Relaxed surfaces of Sr3AlFO4 (I4/mcm)

Miller indices refer to the conventional cell with roughly a = 6.8 Å, c = 11.1 Å. A slab's termination, or an adsorbate's site, needn't be the most stable one. Unless it was free, the lattice is the bulk crystal's, which may come from another functional.

A (100) slab (8 Al, 8 F, 32 O and 24 Sr atoms), relaxed in r2SCAN+rVV10:
72
Lattice="6.7229 0 0 0 11.1295 0 0 0 27.7357" pbc="T T F"
Sr 2.679 0 7.697
Sr 4.044 5.565 7.697
O 4.493 1.753 7.982
O 2.23 3.812 7.982
O 2.23 7.318 7.982
O 4.493 9.376 7.982
F 0.334 0 8.665
F 6.389 5.565 8.665
Al 3.361 2.782 8.844
Al 3.361 8.347 8.844
Sr 0 2.782 8.974
Sr 0 8.347 8.974
O 2.499 1.571 9.796
O 4.224 3.994 9.796
O 4.224 7.136 9.796
O 2.499 9.558 9.796
Sr 4.686 0 9.882
Sr 2.037 5.565 9.882
Sr 1.214 0 11.045
Sr 5.509 5.565 11.045
O 5.807 1.663 11.209
O 0.916 3.901 11.209
O 0.916 7.228 11.209
O 5.807 9.466 11.209
Sr 3.361 2.782 12.149
Sr 3.361 8.347 12.149
F 3.424 0 12.184
Al 0 2.782 12.221
F 3.299 5.565 12.184
Al 0 8.347 12.221
O 0.985 1.655 13.158
O 5.738 3.91 13.158
O 5.738 7.22 13.158
O 0.985 9.474 13.158
Sr 5.631 0 13.312
Sr 1.092 5.565 13.312
Sr 2.27 0 14.423
Sr 4.453 5.565 14.423
O 4.346 1.655 14.578
O 2.377 3.91 14.578
O 2.377 7.22 14.578
O 4.346 9.474 14.578
Al 3.361 2.782 15.514
Al 3.361 8.347 15.514
F 0.062 0 15.552
Sr 0 2.782 15.586
F 6.661 5.565 15.552
Sr 0 8.347 15.586
O 2.446 1.663 16.527
O 4.277 3.901 16.527
O 4.277 7.228 16.527
O 2.446 9.466 16.527
Sr 4.575 0 16.691
Sr 2.148 5.565 16.691
Sr 1.325 0 17.853
O 5.861 1.571 17.94
O 0.862 3.994 17.94
Sr 5.398 5.565 17.853
O 0.862 7.136 17.94
O 5.861 9.558 17.94
Sr 3.361 2.782 18.761
Sr 3.361 8.347 18.761
Al 0 2.782 18.892
Al 0 8.347 18.892
F 3.695 0 19.07
F 3.027 5.565 19.07
O 1.131 1.753 19.754
O 5.591 3.812 19.754
O 5.591 7.318 19.754
O 1.131 9.376 19.754
Sr 6.04 0 20.039
Sr 0.682 5.565 20.039

A (100) slab (12 Al, 12 F, 48 O and 36 Sr atoms), relaxed in r2SCAN+rVV10 with the first 36 atoms held:
108
Lattice="6.7229 0 0 0 11.1295 0 0 0 34.4585" pbc="T T F"
Sr 2.236 0 14.423
Sr 4.487 5.565 14.423
O 4.324 1.651 14.586
O 2.399 3.914 14.586
O 2.399 7.215 14.586
O 4.324 9.479 14.586
F 0 0 15.549
Sr 0 2.782 15.549
Al 3.361 2.782 15.549
F 0 5.565 15.549
Sr 0 8.347 15.549
Al 3.361 8.347 15.549
O 2.399 1.651 16.511
O 4.324 3.914 16.511
O 4.324 7.215 16.511
O 2.399 9.479 16.511
Sr 4.487 0 16.674
Sr 2.236 5.565 16.674
Sr 1.126 0 17.784
Sr 5.597 5.565 17.784
O 5.76 1.651 17.947
O 0.963 3.914 17.947
O 0.963 7.215 17.947
O 5.76 9.479 17.947
F 3.361 0 18.91
Al 0 2.782 18.91
Sr 3.361 2.782 18.91
F 3.361 5.565 18.91
Al 0 8.347 18.91
Sr 3.361 8.347 18.91
O 0.963 1.651 19.873
O 5.76 3.914 19.873
O 5.76 7.215 19.873
O 0.963 9.479 19.873
Sr 5.597 0 20.036
Sr 1.126 5.565 20.036
Sr 2.674 0 7.697
Sr 4.049 5.565 7.697
O 4.49 1.751 7.986
O 2.232 3.814 7.986
O 2.232 7.315 7.986
O 4.49 9.379 7.986
F 0.329 0 8.661
F 6.394 5.565 8.661
Al 3.361 2.782 8.849
Al 3.361 8.347 8.849
Sr 0 2.782 8.97
Sr 0 8.347 8.97
O 2.492 1.573 9.796
O 4.231 3.992 9.796
O 4.231 7.137 9.796
O 2.492 9.557 9.796
Sr 4.681 0 9.879
Sr 2.042 5.565 9.879
Sr 1.207 0 11.043
Sr 5.516 5.565 11.043
O 5.806 1.662 11.207
O 0.917 3.903 11.207
O 0.917 7.227 11.207
O 5.806 9.468 11.207
F 3.409 0 12.186
Al 0 2.782 12.214
Sr 3.361 2.782 12.174
F 3.314 5.565 12.186
Al 0 8.347 12.214
Sr 3.361 8.347 12.174
O 0.973 1.658 13.162
O 5.75 3.907 13.162
O 5.75 7.223 13.162
O 0.973 9.472 13.162
Sr 5.606 0 13.309
Sr 1.117 5.565 13.309
Sr 2.245 0 21.149
Sr 4.478 5.565 21.149
O 4.334 1.658 21.296
O 2.389 3.907 21.296
O 2.389 7.223 21.296
O 4.334 9.472 21.296
Al 3.361 2.782 22.244
Al 3.361 8.347 22.244
F 0.048 0 22.273
Sr 0 2.782 22.284
F 6.675 5.565 22.273
Sr 0 8.347 22.284
O 2.444 1.662 23.252
O 4.279 3.903 23.252
O 4.279 7.227 23.252
O 2.444 9.468 23.252
Sr 4.568 0 23.416
Sr 2.155 5.565 23.416
Sr 1.319 0 24.579
Sr 5.403 5.565 24.579
O 5.854 1.573 24.662
O 0.869 3.992 24.662
O 0.869 7.137 24.662
O 5.854 9.557 24.662
Sr 3.361 2.782 25.488
Sr 3.361 8.347 25.488
Al 0 2.782 25.609
Al 0 8.347 25.609
F 3.69 0 25.798
F 3.033 5.565 25.798
O 1.129 1.751 26.472
O 5.594 3.814 26.472
O 5.594 7.315 26.472
O 1.129 9.379 26.472
Sr 6.035 0 26.761
Sr 0.687 5.565 26.761
